Relaxed point defects in GeNb2O6 (C2/c)

Each is one defect in a periodic cell, named by the atoms that it adds and removes. Nearby atoms may have rearranged, and its site needn't be the most stable one. Unless it was free, the lattice is the bulk crystal's, which may come from another functional.

Zr in place of one Nb atom (Ge8Nb15O48Zr, charge +1), loosely relaxed in r2SCAN:
72
Lattice="-8.3372 -2.4433 -5.572 -8.4631 -2.4433 5.5307 -8.4001 7.3298 -0.0206" pbc="T T T"
O -15.529 4.408 -5.203
Nb -13.777 3.63 -4.555
Ge -8.395 -2.159 -4.232
Nb -11.159 1.201 -3.758
O -13.086 0.379 -3.632
O -9.494 2.075 -3.271
O -18.029 4.417 -3.243
O -14.406 2.754 -3.077
O -7.474 -1.92 -2.632
O -10.699 -0.275 -2.486
O -19.129 2.185 -2.542
O -10.723 4.667 -2.509
O -15.645 0.383 -2.24
O -12.077 -2.788 -1.922
O -3.611 -0.319 -1.897
Nb -13.975 1.125 -1.865
O -12.026 2.11 -1.94
Nb -13.998 -3.663 -1.757
Zr -5.602 -1.246 -1.839
Ge -16.853 -0.908 -1.494
Ge -16.866 4.001 -1.461
Ge -8.424 1.56 -1.429
Nb -19.614 1.209 -1.077
Nb -11.249 3.647 -1.059
Nb -11.237 -1.271 -1.01
O -13.125 -0.342 -0.876
O -21.499 2.125 -0.907
O -4.652 2.122 -0.827
O -13.103 4.509 -0.842
O -9.545 -2.069 -0.509
O -17.915 0.424 -0.531
O -9.541 2.87 -0.48
O -14.445 2.175 -0.351
O -14.504 -2.703 -0.274
O -6.099 -0.169 -0.276
O -5.986 4.623 -0.299
O -19.099 -2.152 0.281
O -10.757 0.226 0.298
O -19.137 2.723 0.256
O -10.748 5.189 0.253
O -15.633 4.589 0.362
O -15.692 -0.36 0.512
O -7.297 2.126 0.552
O -12.09 -2.092 0.829
O -20.438 0.355 0.82
O -12.064 2.793 0.844
O -3.674 0.362 0.873
Nb -14.042 3.632 0.88
Nb -14.029 -1.15 0.982
Nb -5.679 1.23 0.961
Ge -8.405 -1.468 1.301
Ge -16.898 0.926 1.252
Ge -8.525 3.41 1.259
Nb -11.243 1.268 1.746
Nb -19.626 3.727 1.717
Nb -11.456 6.058 1.69
O -13.135 0.367 1.916
O -21.543 2.802 1.85
O -13.21 5.219 1.898
O -17.941 4.559 2.234
O -9.556 2.073 2.255
O -14.491 2.708 2.438
O -14.494 -2.087 2.468
O -6.071 0.279 2.513
O -10.765 -0.245 3.108
O -7.301 -2.052 3.232
O -15.692 0.395 3.337
O -12.081 2.111 3.605
Nb -14.035 1.21 3.718
Ge -16.848 3.987 3.965
Nb -11.313 -1.221 4.557
O -9.466 -1.927 5.283

Zr in place of one Nb atom (Ge8Nb15O48Zr, atomic moments summing to 0.7 μB), loosely relaxed in r2SCAN:
72
Lattice="-8.3372 -2.4433 -5.572 -8.4631 -2.4433 5.5307 -8.4001 7.3298 -0.0206" pbc="T T T"
O -15.599 4.477 -5.105
Nb -13.88 3.679 -4.579
Ge -8.376 -1.785 -4.183
Nb -11.192 1.228 -3.797
O -13.073 0.364 -3.628
O -9.502 2.073 -3.279
O -17.951 4.461 -3.295
O -14.386 2.715 -3.1
O -10.698 -0.259 -2.488
O -19.116 2.2 -2.521
O -10.73 4.663 -2.496
O -7.399 -2.017 -2.447
O -15.648 0.388 -2.225
O -12.053 -2.786 -1.936
O -3.615 -0.314 -1.927
O -12.021 2.098 -1.94
Nb -13.996 -3.668 -1.794
Zr -5.585 -1.255 -1.812
Nb -13.978 1.14 -1.841
Ge -16.866 -0.911 -1.536
Ge -8.454 1.546 -1.481
Ge -16.863 3.991 -1.546
Nb -19.631 1.207 -1.069
Nb -11.248 3.637 -1.055
Nb -11.222 -1.261 -1.028
O -13.116 -0.343 -0.872
O -21.508 2.12 -0.903
O -4.678 2.132 -0.82
O -13.093 4.498 -0.831
O -9.539 -2.075 -0.523
O -17.932 0.395 -0.533
O -9.532 2.854 -0.492
O -14.472 -2.697 -0.3
O -6.1 -0.17 -0.262
O -14.423 2.185 -0.346
O -6.023 4.662 -0.321
O -19.102 -2.193 0.286
O -10.75 0.23 0.295
O -19.141 2.693 0.265
O -10.752 5.15 0.276
O -15.635 4.563 0.434
O -15.685 -0.359 0.522
O -7.287 2.133 0.572
O -12.081 -2.098 0.828
O -20.466 0.342 0.807
O -12.054 2.781 0.847
O -3.665 0.35 0.854
Nb -14.026 3.666 0.916
Nb -14.032 -1.166 0.973
Nb -5.672 1.238 0.954
Ge -16.909 0.924 1.224
Ge -8.528 3.411 1.244
Ge -8.43 -1.508 1.295
Nb -11.249 1.257 1.743
Nb -19.63 3.721 1.711
Nb -11.363 6.104 1.709
O -13.137 0.348 1.923
O -21.545 2.789 1.85
O -13.17 5.227 1.904
O -17.943 4.526 2.223
O -9.555 2.072 2.257
O -14.521 -2.132 2.439
O -14.469 2.686 2.43
O -6.065 0.28 2.507
O -10.763 -0.233 3.092
O -7.304 -2.057 3.281
O -15.698 0.384 3.339
O -12.089 2.109 3.604
Nb -14.044 1.192 3.73
Ge -16.881 3.995 4.063
Nb -11.284 -1.243 4.535
O -9.544 -2.022 5.12

Zr in place of one Nb atom (Ge20Nb39O120Zr, charge -1), loosely relaxed in r2SCAN:
180
Lattice="8.2742 2.4433 11.1233 -8.526 2.4433 11.082 -0.1259 -9.7731 11.1027" pbc="T T T"
O 0.995 0.366 3.253
Ge -0.089 -0.944 4.119
O -1.205 0.366 5.029
O 1.081 -0.362 6.061
O -3.745 0.339 6.387
Nb 2.744 -1.175 6.541
Ge -0.081 0.915 6.91
Ge -0.099 -3.979 6.953
Nb -2.896 -1.18 7.332
O 3.57 0.344 7.497
O -1.21 -0.383 7.783
O 2.274 -2.214 8.018
O -2.45 -2.674 8.637
O 1.023 -4.51 8.852
O 1.035 0.38 8.853
O -3.767 -0.333 9.156
Nb 2.698 -3.697 9.317
Nb 2.705 1.199 9.334
Ge -0.123 -5.804 9.71
Ge -0.108 -0.911 9.708
Nb -2.927 -3.701 10.102
Nb -2.931 1.19 10.103
O -4.856 2.105 10.246
O 3.549 -0.336 10.273
O -1.249 -4.499 10.572
O -1.251 0.384 10.563
O 2.225 -2.681 10.792
O -6.169 -0.238 10.778
O 2.22 2.178 10.826
O -2.477 -2.201 11.412
O 5.915 0.233 11.434
O 1 -5.247 11.618
O 0.985 -0.39 11.636
O -7.415 2.064 11.631
O -3.795 -4.547 11.943
O -3.802 0.333 11.931
O 4.59 -2.106 11.959
Nb 2.665 -6.069 12.111
Nb 2.667 -1.191 12.1
Nb -5.729 1.255 12.079
Ge -0.144 -3.972 12.5
Ge -0.15 0.912 12.493
Ge -0.065 -8.852 12.68
Nb -2.952 -6.073 12.882
Nb -2.97 -1.189 12.878
Nb 5.417 1.25 12.895
O -4.886 -2.11 13.023
O 3.5 0.34 13.046
O -4.878 2.775 13
O 3.516 -4.543 13.051
O -1.279 -5.277 13.332
O -1.296 -0.375 13.353
O 7.086 2.043 13.393
O 2.143 -7.047 13.564
O 2.193 -2.203 13.571
O -6.195 0.251 13.565
O 2.19 2.692 13.58
O -2.514 -7.578 14.185
O -2.511 -2.695 14.18
O 5.864 -0.247 14.205
O -2.52 2.203 14.185
O 0.96 -4.5 14.427
O -7.437 -2.063 14.393
O 0.952 0.387 14.414
O -3.833 -5.23 14.71
O 4.563 -2.778 14.734
O -3.828 -0.35 14.718
O 4.553 2.107 14.734
Zr 2.662 -8.596 14.877
Nb 2.645 -3.699 14.887
Nb -5.76 -1.259 14.861
Nb 2.632 1.187 14.884
Ge -0.143 -5.789 15.338
Ge -0.181 -0.912 15.284
Nb -2.998 -8.592 15.655
Nb -2.997 -3.699 15.651
Nb 5.402 -1.258 15.682
Nb -3.007 1.191 15.654
O 3.495 -5.204 15.833
O -4.919 -2.789 15.8
O 3.479 -0.329 15.819
O -4.889 2.031 15.851
O -1.323 -4.497 16.135
O 7.083 -2.06 16.143
O -1.316 0.38 16.153
O -6.235 -5.127 16.324
O 2.16 -2.669 16.343
O -6.234 -0.268 16.342
O 2.098 -7.516 16.425
O 2.159 2.206 16.353
O -2.55 -7.092 16.96
O 5.872 -4.634 16.984
O -2.554 -2.205 16.958
O 5.842 0.24 16.986
O -2.548 2.685 16.964
O 0.92 -5.21 17.199
O -7.48 -2.837 17.172
O 0.934 -0.372 17.178
O 4.538 -6.983 17.515
O -3.873 -4.555 17.488
O 4.526 -2.102 17.505
O -3.851 0.323 17.515
Nb 2.567 -6.123 17.639
Nb -5.796 -3.628 17.633
Nb 2.609 -1.184 17.661
Nb 2.607 3.703 17.659
Ge -0.231 0.919 18.014
Ge -0.22 -3.934 18.074
Nb -3.026 -6.07 18.427
Nb -3.02 -1.188 18.433
Nb -3.023 3.714 18.431
Nb 5.349 -3.648 18.452
O -4.951 -6.991 18.579
O 3.46 -4.525 18.613
O -4.945 -2.116 18.577
O 3.451 0.342 18.603
O -1.352 -5.265 18.9
O 7.032 -2.817 18.938
O -1.336 -0.39 18.904
O -6.267 -4.647 19.104
O 2.12 -2.195 19.121
O 2.132 2.689 19.13
O 2.118 -7.044 19.183
O -2.581 -7.572 19.733
O -2.568 -2.694 19.737
O -2.581 2.201 19.736
O 5.827 -5.132 19.757
O -7.5 -6.949 19.95
O 0.877 -4.481 19.965
O 0.907 0.378 19.975
O 4.49 -7.669 20.274
O -3.896 -5.226 20.263
O 4.5 -2.77 20.297
O -3.889 -0.346 20.269
Nb -5.824 -6.142 20.411
Nb 2.586 -3.727 20.411
Nb 2.579 1.183 20.428
Ge -0.244 -5.798 20.82
Ge -0.239 -0.918 20.818
Ge -0.213 3.956 20.858
Nb 5.36 -6.153 21.232
Nb -3.067 -3.697 21.204
Nb -3.061 1.187 21.2
O -4.97 -2.774 21.34
O 3.392 -5.235 21.37
O 3.43 -0.326 21.377
O 6.987 -7.001 21.619
O -1.386 -4.505 21.683
O -1.379 0.383 21.679
O -6.293 -5.123 21.88
O 2.126 -2.674 21.882
O -2.608 -7.088 22.51
O 5.777 -4.65 22.528
O -2.61 -2.202 22.515
O 0.867 -5.268 22.73
O 0.869 -0.384 22.741
O -3.932 -4.547 23.043
O 4.463 -6.993 23.056
Nb 2.544 -6.073 23.208
Nb 2.548 -1.2 23.196
Ge -0.273 -3.971 23.582
Ge -0.274 0.915 23.585
Nb -3.086 -6.066 23.979
Nb -3.091 -1.183 23.979
O 3.386 -4.553 24.15
O -1.4 -5.272 24.44
O -1.412 -0.376 24.447
O 2.07 -2.205 24.673
O -2.637 -2.671 25.29
O 0.84 -4.507 25.512
O -3.928 -5.203 25.805
Nb 2.517 -3.703 25.98
Ge -0.305 -5.795 26.373
Ge -0.305 -0.914 26.372
Nb -3.118 -3.689 26.757
O 3.355 -5.222 26.928
O -1.433 -4.487 27.218
O 0.809 -5.261 28.289
Ge -0.335 -3.968 29.154
O -1.463 -5.281 29.969

Sn in place of one Nb atom (Ge8Nb15O48Sn, charge -1), loosely relaxed in r2SCAN:
72
Lattice="-8.3372 -2.4433 -5.572 -8.4631 -2.4433 5.5307 -8.4001 7.3298 -0.0206" pbc="T T T"
O -15.624 4.502 -5.064
Nb -13.932 3.691 -4.597
Ge -8.246 -1.516 -3.968
Nb -11.213 1.233 -3.809
O -13.09 0.339 -3.656
O -9.526 2.057 -3.32
O -17.905 4.506 -3.33
O -14.404 2.689 -3.128
O -10.711 -0.262 -2.496
O -19.128 2.19 -2.524
O -10.736 4.653 -2.502
O -7.291 -2.069 -2.295
O -15.66 0.389 -2.282
O -12.032 -2.793 -1.958
O -3.626 -0.331 -1.963
O -12.035 2.097 -1.96
Sn -5.483 -1.255 -1.867
Nb -13.969 -3.685 -1.824
Nb -13.959 1.147 -1.843
Ge -16.798 -0.91 -1.433
Ge -8.394 1.541 -1.367
Ge -16.737 3.961 -1.388
Nb -19.618 1.184 -1.06
Nb -11.199 -1.268 -1.032
Nb -11.234 3.644 -1.042
O -13.116 -0.352 -0.88
O -21.521 2.11 -0.902
O -4.741 2.111 -0.866
O -13.109 4.509 -0.846
O -17.939 0.377 -0.561
O -9.523 -2.063 -0.522
O -9.544 2.841 -0.517
O -14.412 2.19 -0.371
O -14.44 -2.7 -0.328
O -6.109 -0.231 -0.279
O -6.051 4.663 -0.348
O -19.157 -2.197 0.25
O -10.753 0.235 0.278
O -19.167 2.675 0.257
O -10.738 5.136 0.282
O -15.672 4.496 0.449
O -15.685 -0.386 0.472
O -7.298 2.091 0.501
O -12.08 -2.105 0.813
O -20.484 0.336 0.786
O -3.667 0.337 0.819
O -12.065 2.779 0.825
Nb -5.646 1.168 0.905
Nb -13.98 3.704 0.933
Nb -14.013 -1.196 0.968
Ge -8.41 -1.527 1.326
Ge -16.852 0.894 1.345
Ge -8.446 3.377 1.35
Nb -11.237 1.249 1.745
Nb -19.605 3.719 1.716
Nb -11.224 6.15 1.742
O -13.159 0.339 1.892
O -21.573 2.788 1.868
O -13.159 5.228 1.898
O -9.562 2.063 2.23
O -17.938 4.503 2.152
O -14.529 -2.153 2.442
O -14.46 2.667 2.399
O -6.061 0.269 2.487
O -10.792 -0.235 3.056
O -7.292 -2.077 3.289
O -15.732 0.393 3.271
O -12.112 2.1 3.59
Nb -14.041 1.178 3.723
Ge -16.794 3.971 4.209
Nb -11.243 -1.261 4.535
O -9.6 -2.077 4.925

Sn in place of one Nb atom (Ge8Nb15O48Sn, charge +1), loosely relaxed in r2SCAN:
72
Lattice="-8.3372 -2.4433 -5.572 -8.4631 -2.4433 5.5307 -8.4001 7.3298 -0.0206" pbc="T T T"
O -15.512 4.439 -5.183
Nb -13.751 3.615 -4.556
Ge -8.348 -2.104 -4.186
Nb -11.156 1.189 -3.743
O -13.09 0.362 -3.64
O -9.492 2.072 -3.288
O -17.978 4.426 -3.233
O -14.398 2.753 -3.087
O -7.423 -1.929 -2.551
O -10.683 -0.276 -2.483
O -19.096 2.193 -2.544
O -10.745 4.67 -2.518
O -15.644 0.389 -2.242
O -12.061 -2.781 -1.928
Sn -5.5 -1.221 -1.915
O -3.57 -0.311 -1.906
Nb -13.963 1.104 -1.883
O -12.023 2.11 -1.949
Nb -13.962 -3.644 -1.76
Ge -16.843 -0.903 -1.503
Ge -8.411 1.554 -1.426
Ge -16.818 4.029 -1.441
Nb -19.597 1.218 -1.083
Nb -11.253 3.659 -1.062
Nb -11.208 -1.269 -0.992
O -13.131 -0.347 -0.867
O -21.484 2.134 -0.904
O -13.147 4.533 -0.871
O -4.644 2.111 -0.841
O -9.552 -2.082 -0.509
O -17.904 0.424 -0.542
O -9.541 2.878 -0.504
O -14.428 2.18 -0.366
O -14.485 -2.698 -0.274
O -6.106 -0.226 -0.303
O -5.989 4.634 -0.302
O -10.746 5.194 0.246
O -19.097 -2.146 0.278
O -10.763 0.245 0.291
O -19.125 2.716 0.259
O -15.686 -0.363 0.511
O -7.289 2.104 0.527
O -15.667 4.563 0.47
O -12.081 -2.087 0.832
O -20.425 0.357 0.821
O -12.055 2.814 0.824
O -3.655 0.358 0.858
Nb -5.672 1.172 0.899
Nb -14.047 3.635 0.863
Nb -14.023 -1.144 0.981
Ge -16.895 0.924 1.248
Ge -8.502 3.407 1.234
Ge -8.337 -1.456 1.425
Nb -11.239 1.289 1.74
Nb -19.577 3.75 1.714
Nb -11.428 6.066 1.696
O -13.129 0.372 1.915
O -21.556 2.828 1.864
O -13.177 5.218 1.894
O -9.55 2.086 2.235
O -9.533 -2.754 2.287
O -14.468 2.707 2.437
O -14.499 -2.084 2.474
O -6.057 0.262 2.488
O -10.752 -0.225 3.104
O -7.296 -2.033 3.251
O -15.685 0.398 3.332
O -12.071 2.119 3.6
Nb -14.034 1.22 3.707
Ge -16.818 4.017 4.071
Nb -11.286 -1.198 4.558
O -9.428 -1.909 5.297

Sn in place of one Nb atom (Ge8Nb15O48Sn, atomic moments summing to 0.8 μB), loosely relaxed in r2SCAN:
72
Lattice="-8.3372 -2.4433 -5.572 -8.4631 -2.4433 5.5307 -8.4001 7.3298 -0.0206" pbc="T T T"
O -15.591 4.489 -5.109
Nb -13.862 3.668 -4.578
Ge -8.327 -1.751 -4.135
Nb -11.201 1.222 -3.786
O -13.081 0.353 -3.637
O -9.504 2.069 -3.294
O -17.898 4.466 -3.274
O -14.383 2.718 -3.108
O -10.692 -0.258 -2.488
O -19.097 2.201 -2.522
O -10.742 4.668 -2.504
O -7.331 -2.013 -2.397
O -15.65 0.397 -2.235
O -12.037 -2.781 -1.938
Sn -5.494 -1.239 -1.885
O -3.599 -0.316 -1.926
O -12.021 2.103 -1.948
Nb -13.963 -3.648 -1.8
Nb -13.967 1.128 -1.848
Ge -16.862 -0.904 -1.552
Ge -8.444 1.545 -1.478
Ge -16.8 4.025 -1.487
Nb -19.621 1.211 -1.072
Nb -11.25 3.65 -1.058
Nb -11.195 -1.26 -1.014
O -13.117 -0.345 -0.863
O -21.495 2.13 -0.901
O -13.116 4.525 -0.851
O -4.676 2.119 -0.837
O -9.535 -2.074 -0.527
O -17.924 0.394 -0.539
O -9.536 2.857 -0.509
O -14.404 2.198 -0.36
O -14.456 -2.698 -0.297
O -6.087 -0.221 -0.284
O -6.023 4.671 -0.328
O -19.119 -2.181 0.275
O -10.748 0.246 0.29
O -19.128 2.692 0.266
O -10.737 5.16 0.27
O -15.673 -0.359 0.523
O -7.283 2.108 0.546
O -15.663 4.542 0.492
O -12.071 -2.092 0.828
O -20.462 0.351 0.809
O -12.046 2.8 0.831
O -3.645 0.348 0.851
Nb -5.663 1.188 0.899
Nb -14.018 3.684 0.907
Nb -14.025 -1.166 0.973
Ge -16.907 0.919 1.222
Ge -8.501 3.402 1.233
Ge -8.365 -1.496 1.414
Nb -11.25 1.273 1.737
Nb -19.588 3.74 1.707
Nb -11.32 6.114 1.716
O -13.129 0.354 1.919
O -21.556 2.813 1.867
O -13.141 5.231 1.899
O -9.55 2.078 2.248
O -17.94 4.546 2.241
O -14.443 2.687 2.423
O -14.513 -2.123 2.459
O -6.053 0.269 2.491
O -10.751 -0.227 3.085
O -7.295 -2.046 3.279
O -15.696 0.394 3.332
O -12.079 2.112 3.604
Nb -14.04 1.194 3.721
Ge -16.829 4.009 4.161
Nb -11.255 -1.229 4.537
O -9.523 -1.997 5.135

Ti in place of one Nb atom (Ge8Nb15O48Ti, charge +1), loosely relaxed in r2SCAN:
72
Lattice="-8.3372 -2.4433 -5.572 -8.4631 -2.4433 5.5307 -8.4001 7.3298 -0.0206" pbc="T T T"
O -15.586 4.52 -5.131
Nb -13.903 3.737 -4.593
Ge -8.291 -1.54 -4.231
Nb -11.206 1.243 -3.825
O -13.086 0.325 -3.657
O -9.514 2.047 -3.288
O -14.442 2.693 -3.15
O -17.713 4.388 -3.05
O -10.718 -0.28 -2.51
O -19.102 2.165 -2.511
O -10.701 4.654 -2.502
O -7.085 -1.975 -2.377
O -15.665 0.362 -2.218
O -12.033 2.104 -1.975
O -12.036 -2.8 -1.942
O -3.614 -0.342 -1.922
Nb -14.022 1.196 -1.896
Nb -13.965 -3.694 -1.818
Ti -5.376 -1.17 -1.771
Ge -8.468 1.524 -1.524
Ge -16.811 -0.941 -1.436
Ge -16.742 4.628 -1.432
Nb -11.377 -1.175 -1.056
Nb -19.61 1.169 -1.057
Nb -11.257 3.648 -1.071
O -13.162 -0.346 -0.89
O -21.498 2.109 -0.911
O -13.088 4.578 -0.897
O -4.702 2.102 -0.846
O -17.933 0.358 -0.537
O -9.543 2.827 -0.529
O -9.608 -1.969 -0.442
O -14.432 2.194 -0.39
O -14.459 -2.718 -0.339
O -5.952 -0.299 -0.329
O -19.113 2.686 0.24
O -15.814 4.378 0.195
O -19.132 -2.2 0.251
O -10.8 0.273 0.265
O -10.706 5.127 0.327
O -15.716 -0.453 0.511
O -7.267 2.031 0.53
O -12.096 -2.112 0.82
O -20.478 0.335 0.79
O -12.132 2.795 0.803
O -3.581 0.334 0.887
Nb -5.621 1.21 0.921
Nb -13.972 3.686 0.889
Nb -14.027 -1.218 1.019
Ge -8.509 3.345 1.202
Ge -16.846 0.891 1.289
Ge -8.422 -1.547 1.462
Nb -19.637 3.694 1.688
Nb -11.257 1.252 1.755
Nb -11.224 6.118 1.771
O -13.174 0.336 1.897
O -21.515 2.778 1.86
O -13.101 5.225 1.853
O -9.587 2.07 2.209
O -17.967 4.515 2.242
O -6.042 0.222 2.448
O -14.461 2.699 2.359
O -14.43 -2.199 2.49
O -10.775 -0.253 3.048
O -15.671 5.2 3.174
O -15.716 0.384 3.275
O -12.116 2.096 3.58
Nb -14.041 1.174 3.732
Ge -16.835 3.926 4.128
Nb -11.236 -1.26 4.529
O -9.566 -2.09 5.046
O -14.489 2.234 5.173

Ti in place of one Nb atom (Ge8Nb15O48Ti, atomic moments summing to 0.8 μB), loosely relaxed in r2SCAN:
72
Lattice="-8.3372 -2.4433 -5.572 -8.4631 -2.4433 5.5307 -8.4001 7.3298 -0.0206" pbc="T T T"
O -15.6 4.52 -5.084
Nb -13.918 3.727 -4.579
Ge -8.289 -1.531 -4.13
Nb -11.218 1.236 -3.837
O -13.085 0.326 -3.659
O -9.512 2.052 -3.303
O -17.799 4.463 -3.211
O -14.418 2.676 -3.139
O -10.718 -0.258 -2.502
O -19.1 2.197 -2.509
O -10.703 4.65 -2.5
O -7.165 -2.007 -2.31
O -15.649 0.359 -2.209
O -12.028 -2.788 -1.955
O -12.031 2.106 -1.971
O -3.637 -0.347 -1.932
Nb -13.996 1.168 -1.856
Nb -13.962 -3.689 -1.827
Ti -5.463 -1.205 -1.794
Ge -8.48 1.53 -1.546
Ge -16.812 -0.934 -1.445
Ge -16.729 4.275 -1.423
Nb -19.615 1.188 -1.063
Nb -11.269 3.653 -1.064
Nb -11.273 -1.218 -1.043
O -13.122 -0.344 -0.88
O -21.505 2.113 -0.907
O -4.708 2.115 -0.853
O -13.103 4.577 -0.89
O -9.54 -2.024 -0.504
O -17.93 0.375 -0.542
O -9.542 2.833 -0.535
O -14.441 -2.696 -0.353
O -5.971 -0.269 -0.357
O -14.429 2.215 -0.381
O -6.033 4.673 -0.351
O -19.146 -2.197 0.245
O -10.764 0.246 0.277
O -19.136 2.684 0.256
O -10.715 5.128 0.304
O -15.728 4.472 0.373
O -15.702 -0.435 0.504
O -7.272 2.051 0.532
O -12.082 -2.109 0.816
O -20.478 0.338 0.786
O -12.095 2.787 0.807
O -3.613 0.34 0.857
Nb -5.628 1.213 0.907
Nb -13.977 3.708 0.919
Nb -14.014 -1.212 1.001
Ge -8.512 3.356 1.191
Ge -16.856 0.895 1.269
Ge -8.409 -1.538 1.405
Nb -11.247 1.256 1.747
Nb -19.642 3.699 1.714
Nb -11.21 6.146 1.744
O -13.165 0.337 1.895
O -21.535 2.777 1.875
O -13.113 5.226 1.874
O -9.574 2.074 2.209
O -17.963 4.513 2.221
O -6.046 0.225 2.432
O -14.451 2.696 2.387
O -14.438 -2.223 2.458
O -10.787 -0.246 3.049
O -7.285 -2.091 3.236
O -15.712 0.384 3.273
O -12.104 2.106 3.581
Nb -14.043 1.185 3.73
Ge -16.841 3.965 4.135
Nb -11.254 -1.278 4.513
O -9.58 -2.071 5.02

Ti in place of one Nb atom (Ge20Nb39O120Ti, charge -1), loosely relaxed in r2SCAN:
180
Lattice="8.2742 2.4433 11.1233 -8.526 2.4433 11.082 -0.1259 -9.7731 11.1027" pbc="T T T"
O 1.14 0.391 3.312
Ge 0.074 -0.907 4.281
O -1.172 0.389 5.037
O 1.049 -0.387 6.062
O -3.735 0.33 6.376
Nb 2.766 -1.174 6.533
Ge -0.098 -3.99 6.941
Ge -0.082 0.921 6.952
Nb -2.9 -1.193 7.326
O 3.579 0.332 7.491
O -1.225 -0.38 7.798
O 2.281 -2.21 7.992
O -2.446 -2.687 8.635
O 1.035 0.368 8.845
O 1.026 -4.511 8.856
O -3.769 -0.336 9.156
Nb 2.706 -3.703 9.325
Nb 2.71 1.189 9.319
Ge -0.109 -5.816 9.714
Ge -0.106 -0.919 9.715
Nb -2.932 -3.718 10.091
Nb -2.93 1.187 10.1
O 3.554 -0.335 10.267
O -4.85 2.105 10.252
O -1.257 -4.522 10.575
O -1.251 0.381 10.57
O 2.223 -2.678 10.783
O -6.166 -0.229 10.768
O 2.224 2.198 10.789
O -2.486 -2.215 11.408
O 5.927 0.233 11.442
O 0.99 -5.294 11.638
O 0.998 -0.382 11.625
O -7.392 2.079 11.633
O -3.799 -4.56 11.932
O -3.805 0.326 11.93
O 4.59 -2.115 11.954
Nb 2.67 -6.107 12.138
Nb 2.682 -1.18 12.105
Nb -5.704 1.271 12.108
Ge -0.137 -3.985 12.48
Ge -0.147 0.911 12.484
Ge 0.023 -8.827 12.765
Nb -2.964 -6.087 12.867
Nb -2.966 -1.196 12.871
Nb 5.48 1.276 12.91
O 3.511 -4.558 13.045
O -4.885 -2.125 13.018
O 3.518 0.336 13.043
O -4.877 2.766 13.037
O -1.29 -0.386 13.34
O -1.286 -5.275 13.37
O 7.124 2.088 13.358
O -6.208 0.219 13.542
O 2.221 -7.129 13.586
O 2.196 -2.208 13.561
O 2.205 2.679 13.561
O -2.506 -7.571 14.191
O -2.514 -2.689 14.185
O 5.885 -0.243 14.206
O -2.498 2.197 14.174
O 0.97 -4.517 14.391
O -7.435 -2.079 14.385
O 0.958 0.383 14.406
O -3.836 -5.225 14.711
O 4.563 -2.781 14.725
O -3.839 -0.342 14.698
O 4.575 2.104 14.725
Ti 2.705 -8.571 14.884
Nb 2.644 -3.707 14.874
Nb -5.76 -1.267 14.85
Nb 2.643 1.175 14.864
Ge -0.206 -5.814 15.202
Ge -0.201 -0.902 15.275
Nb -2.999 -3.703 15.648
Nb -3.038 1.212 15.636
Nb -2.975 -8.602 15.654
Nb 5.406 -1.263 15.669
O 3.492 -5.218 15.809
O -4.909 -2.785 15.8
O 3.488 -0.338 15.813
O -4.917 2.116 15.795
O -1.318 -4.514 16.127
O 7.081 -2.073 16.143
O -1.345 0.387 16.129
O 2.211 -7.595 16.304
O -6.233 -5.13 16.317
O 2.155 -2.683 16.333
O -6.241 -0.24 16.307
O 2.179 2.204 16.331
O -2.546 -7.098 16.963
O 5.858 -4.657 16.965
O -2.547 -2.216 16.966
O 5.854 0.232 16.985
O -2.542 2.675 16.961
O 0.933 -5.285 17.178
O -7.47 -2.837 17.16
O 0.933 -0.378 17.172
O 4.558 -6.996 17.497
O -3.872 -4.56 17.482
O 4.524 -2.118 17.497
O -3.875 0.324 17.483
Nb 2.594 -6.137 17.595
Nb -5.791 -3.634 17.634
Nb 2.618 3.693 17.649
Nb 2.611 -1.192 17.651
Ge -0.226 -3.983 17.982
Ge -0.221 0.918 18.014
Nb -3.026 -6.074 18.425
Nb 5.355 -3.664 18.436
Nb -3.024 -1.188 18.428
Nb -3.005 3.708 18.427
O -4.944 -7 18.575
O 3.442 -4.577 18.579
O -4.945 -2.117 18.571
O 3.456 0.332 18.594
O -1.351 -5.268 18.89
O 7.035 -2.839 18.915
O -1.349 -0.379 18.893
O 2.124 -7.108 19.105
O -6.267 -4.654 19.098
O 2.127 -2.208 19.109
O 2.141 2.676 19.113
O -2.576 -7.57 19.736
O -2.579 -2.684 19.734
O -2.577 2.196 19.737
O 5.812 -5.133 19.755
O -7.485 -6.964 19.948
O 0.895 -4.519 19.969
O 0.905 0.383 19.96
O 4.496 -7.672 20.268
O -3.895 -5.225 20.255
O 4.5 -2.784 20.274
O -3.893 -0.339 20.259
Nb -5.815 -6.149 20.41
Nb 2.582 -3.734 20.404
Nb 2.58 1.187 20.435
Ge -0.249 -5.803 20.811
Ge -0.235 -0.915 20.812
Ge -0.173 3.964 20.935
Nb 5.362 -6.167 21.229
Nb -3.067 -3.698 21.2
Nb -3.056 1.191 21.206
O -4.978 -2.776 21.347
O 3.41 -5.229 21.372
O 3.429 -0.338 21.368
O 7.003 -6.976 21.613
O -1.388 -4.506 21.675
O -1.378 0.377 21.677
O -6.291 -5.13 21.875
O 2.116 -2.688 21.872
O -2.621 -7.096 22.518
O 5.793 -4.649 22.527
O -2.609 -2.208 22.511
O 0.869 -5.278 22.735
O 0.871 -0.39 22.729
O 4.474 -6.999 23.049
O -3.933 -4.553 23.033
Nb 2.554 -6.078 23.193
Nb 2.547 -1.206 23.191
Ge -0.275 -3.98 23.584
Ge -0.273 0.906 23.588
Nb -3.104 -6.073 23.987
Nb -3.093 -1.195 23.979
O 3.404 -4.557 24.147
O -1.418 -5.27 24.447
O -1.415 -0.387 24.451
O 2.074 -2.219 24.662
O -2.651 -2.691 25.279
O 0.848 -4.517 25.5
O -3.967 -5.24 25.814
Nb 2.521 -3.712 25.98
Ge -0.295 -5.809 26.36
Ge -0.306 -0.928 26.367
Nb -3.121 -3.728 26.741
O 3.372 -5.225 26.919
O -1.43 -4.506 27.204
O 0.821 -5.272 28.272
Ge -0.319 -3.981 29.15
O -1.459 -5.279 29.951
